Relaxed crystal structures

ReNClF5 (P21/m), relaxed in r2SCAN+rVV10:
{"group": "P2_1/m", "cell": {"a": 4.703, "b": 8.218, "c": 6.344, "beta": 92}, "sites": [["Re", "2e", 0.0199, 0.25, 0.3117], ["N", "2e", 0.229, 0.25, 0.5408], ["Cl", "2e", 0.4116, 0.25, 0.7526], ["F", "2e", 0.7818, 0.25, 0.0613], ["F", "4f", 0.2335, 0.5935, 0.5954], ["F", "4f", 0.2188, 0.0893, 0.1765]]}

ReNCl4 (I4), relaxed in r2SCAN+rVV10:
{"group": "I4", "cell": {"a": 8.217, "c": 4.002}, "sites": [["Re", "2a", 0, 0, 0], ["N", "2a", 0, 0, 0.4161], ["Cl", "8c", 0.2648, 0.0756, 0.9121]]}

ReCl3 (R32), relaxed in r2SCAN+rVV10:
{"group": "R32", "cell": {"a": 12.17, "c": 7.786}, "sites": [["Re", "9d", 0.1128, 0, 0], ["Cl", "9d", 0.7717, 0, 0], ["Cl", "18f", 0.1738, -0.0006, 0.2729]]}

ReNF3 (I-4), relaxed in r2SCAN+rVV10:
{"group": "I-4", "cell": {"a": 10.561, "c": 5.064}, "sites": [["Re", "8g", 0.2027, 0.1131, 0.112], ["N", "8g", 0.0324, 0.1761, 0.0221], ["F", "8g", 0.3705, 0.1119, 0.2241], ["F", "8g", 0.1548, 0.0722, 0.4542], ["F", "8g", 0.2802, 0.2012, 0.8037]]}

ReNF4 (P1), relaxed in r2SCAN+rVV10:
{"group": "P1", "cell": {"a": 7.72, "b": 7.721, "c": 5.144, "alpha": 97.54, "beta": 95.26, "gamma": 60.43}, "sites": [["Re", "1a", 0.252, 0, 0.185], ["Re", "1a", -0.2817, 0.3004, 0.182], ["Re", "1a", -0.0524, -0.2011, -0.1625], ["N", "1a", 0.0071, 0.1657, 0.2723], ["N", "1a", -0.2257, 0.0696, 0.0095], ["N", "1a", 0.1365, -0.1632, -0.0024], ["F", "1a", 0.3838, 0.1337, 0.3394], ["F", "1a", 0.4876, -0.2009, 0.0205], ["F", "1a", -0.279, 0.5186, 0.3932], ["F", "1a", 0.0857, -0.4567, -0.3308], ["F", "1a", -0.5507, 0.4526, 0.0975], ["F", "1a", -0.2974, -0.1558, -0.3293], ["F", "1a", 0.3289, -0.1516, 0.461], ["F", "1a", 0.2153, 0.125, -0.1151], ["F", "1a", -0.3475, 0.2476, 0.4844], ["F", "1a", -0.226, 0.3963, -0.0893], ["F", "1a", -0.0952, -0.3169, 0.0949], ["F", "1a", -0.0294, -0.1053, -0.4629]]}

ReN2Cl3 (Cm), relaxed in r2SCAN+rVV10:
{"group": "Cm", "cell": {"a": 11.691, "b": 12.594, "c": 8.388, "beta": 128.4}, "sites": [["Re", "2a", 0, 0, 0], ["Re", "4b", 0.2048, 0.0951, 0.2813], ["N", "2a", 0.6587, 0, 0.516], ["N", "2a", 0.7629, 0, 0.6699], ["N", "4b", 0.3015, 0.2818, 0.4029], ["N", "4b", 0.3059, 0.368, 0.3919], ["Cl", "2a", 0.0555, 0, 0.7826], ["Cl", "2a", 0.4106, 0, 0.5688], ["Cl", "2a", 0.8428, 0, 0.0772], ["Cl", "4b", 0.1335, 0.135, 0.4731], ["Cl", "4b", 0.3342, 0.1316, 0.168], ["Cl", "4b", 0.4977, 0.3086, 0.9962]]}

ReCl4 (P-1), relaxed in r2SCAN+rVV10:
{"group": "P-1", "cell": {"a": 6.653, "b": 6.831, "c": 14.117, "alpha": 79.92, "beta": 103.73, "gamma": 60.93}, "sites": [["Re", "2i", 0.1796, -0.0794, 0.1352], ["Re", "2i", 0.148, -0.0419, 0.3162], ["Cl", "2i", -0.0107, 0.2467, -0.0276], ["Cl", "2i", 0.5365, -0.2635, 0.1049], ["Cl", "2i", -0.2125, 0.1322, 0.1543], ["Cl", "2i", 0.3202, 0.1282, 0.2146], ["Cl", "2i", 0.3263, -0.4175, 0.2755], ["Cl", "2i", 0.503, -0.2263, 0.4561], ["Cl", "2i", -0.0251, 0.3059, 0.3469], ["Cl", "2i", -0.0389, -0.1723, 0.398]]}

Re3NCl6 (P-1), relaxed in r2SCAN+rVV10:
{"group": "P-1", "cell": {"a": 8.861, "b": 8.759, "c": 8.831, "alpha": 60.39, "beta": 59.95, "gamma": 92.46}, "sites": [["Re", "2i", 0.1997, -0.0668, -0.0297], ["Re", "2i", 0.1032, 0.1927, -0.0117], ["Re", "2i", -0.1176, -0.1495, 0.2922], ["N", "2i", 0.1395, -0.0176, 0.1902], ["Cl", "2i", 0.4544, -0.1513, -0.0856], ["Cl", "2i", 0.2296, 0.46, -0.0557], ["Cl", "2i", -0.283, -0.3486, 0.663], ["Cl", "2i", -0.1962, 0.1042, 0.3155], ["Cl", "2i", -0.0116, -0.3968, 0.2775], ["Cl", "2i", 0.4185, 0.2641, -0.3085]]}

Re3Cl13 (P1), relaxed in r2SCAN+rVV10:
{"group": "P1", "cell": {"a": 7.083, "b": 7.663, "c": 8.722, "alpha": 59.5, "beta": 77.44, "gamma": 72.93}, "sites": [["Re", "1a", -0.114, 0.038, 0.152], ["Re", "1a", 0.185, -0.2056, 0.0232], ["Re", "1a", -0.0578, 0.1643, -0.2247], ["Cl", "1a", 0.1761, 0.1472, -0.0476], ["Cl", "1a", -0.0123, -0.1791, -0.1795], ["Cl", "1a", -0.3533, 0.0985, -0.0328], ["Cl", "1a", -0.0812, -0.3179, 0.2418], ["Cl", "1a", -0.3837, -0.0224, 0.3663], ["Cl", "1a", 0.2683, -0.5546, 0.0896], ["Cl", "1a", -0.2624, 0.2428, -0.4379], ["Cl", "1a", 0.0684, -0.0485, 0.3722], ["Cl", "1a", -0.2133, 0.3713, 0.0987], ["Cl", "1a", 0.4506, -0.1672, -0.1828], ["Cl", "1a", 0.3825, -0.308, 0.2406], ["Cl", "1a", -0.1538, 0.5066, -0.3005], ["Cl", "1a", 0.1909, 0.2268, -0.4464]]}

ReNF5 (P-1), relaxed in r2SCAN+rVV10:
{"group": "P-1", "cell": {"a": 4.91, "b": 4.918, "c": 8.036, "alpha": 88.54, "beta": 94.8, "gamma": 77.42}, "sites": [["Re", "2i", -0.1571, -0.1993, 0.24], ["N", "2i", -0.0413, -0.0498, 0.0579], ["F", "2i", -0.2704, -0.3516, 0.4293], ["F", "2i", 0.1375, -0.1321, 0.3765], ["F", "2i", -0.4626, -0.291, 0.12], ["F", "2i", -0.3874, 0.132, 0.287], ["F", "2i", 0.043, -0.5555, 0.2047]]}

ReNCl5 (P-1), relaxed in r2SCAN+rVV10:
{"group": "P-1", "cell": {"a": 5.938, "b": 5.957, "c": 9.136, "alpha": 83.97, "beta": 89.88, "gamma": 80.18}, "sites": [["Re", "2i", -0.139, -0.1822, 0.2283], ["N", "2i", -0.0318, -0.0429, 0.0537], ["Cl", "2i", -0.2727, -0.3518, 0.4394], ["Cl", "2i", 0.157, -0.0984, 0.3584], ["Cl", "2i", -0.4369, -0.2735, 0.0981], ["Cl", "2i", -0.3601, 0.1575, 0.27], ["Cl", "2i", 0.0763, -0.5284, 0.1875]]}

ReNClF4 (P-1), relaxed in r2SCAN+rVV10:
{"group": "P-1", "cell": {"a": 5.295, "b": 5.002, "c": 8.669, "alpha": 91.35, "beta": 93.56, "gamma": 72.53}, "sites": [["Re", "2i", -0.1756, -0.1692, 0.2165], ["N", "2i", -0.0485, -0.0424, 0.049], ["Cl", "2i", -0.3102, -0.3207, 0.4313], ["F", "2i", 0.0868, -0.0874, 0.3427], ["F", "2i", -0.4446, -0.2605, 0.0985], ["F", "2i", -0.4122, 0.181, 0.2487], ["F", "2i", 0.0384, -0.534, 0.1832]]}

ReNCl2F3 (P-1), relaxed in r2SCAN:
{"group": "P-1", "cell": {"a": 6.365, "b": 5.24, "c": 9.066, "alpha": 87.86, "beta": 91.82, "gamma": 76.7}, "sites": [["Re", "2i", -0.0992, -0.2033, 0.2228], ["N", "2i", -0.0217, -0.0501, 0.0547], ["F", "2i", -0.1856, -0.3578, 0.3932], ["Cl", "2i", 0.183, -0.1344, 0.3588], ["Cl", "2i", -0.3914, -0.2977, 0.1029], ["F", "2i", -0.2751, 0.108, 0.2793], ["F", "2i", 0.0575, -0.5381, 0.1812]]}

Re3N3F14 (P1), relaxed in r2SCAN:
{"group": "P1", "cell": {"a": 5.08, "b": 5.115, "c": 11.47, "alpha": 95.2, "beta": 100.27, "gamma": 80.57}, "sites": [["Re", "1a", 0, 0, 0], ["Re", "1a", -0.2636, -0.3065, 0.3445], ["Re", "1a", -0.3961, -0.5102, 0.6271], ["N", "1a", -0.1017, -0.1204, 0.129], ["N", "1a", -0.1739, -0.195, 0.2098], ["N", "1a", -0.3405, -0.4203, 0.4918], ["F", "1a", 0.098, 0.124, -0.1297], ["F", "1a", -0.4517, -0.6049, 0.7764], ["F", "1a", 0.3154, 0.0992, 0.0895], ["F", "1a", -0.3034, -0.0849, -0.0981], ["F", "1a", -0.1693, 0.3418, 0.0315], ["F", "1a", 0.1991, -0.3218, -0.0348], ["F", "1a", 0.0444, -0.2016, 0.4355], ["F", "1a", -0.5818, -0.4191, 0.2637], ["F", "1a", -0.4679, 0.0188, 0.3758], ["F", "1a", -0.0862, -0.6496, 0.3185], ["F", "1a", -0.0899, -0.3953, 0.713], ["F", "1a", -0.7106, -0.6464, 0.5654], ["F", "1a", -0.5998, -0.1917, 0.6628], ["F", "1a", -0.2092, -0.8502, 0.6148]]}
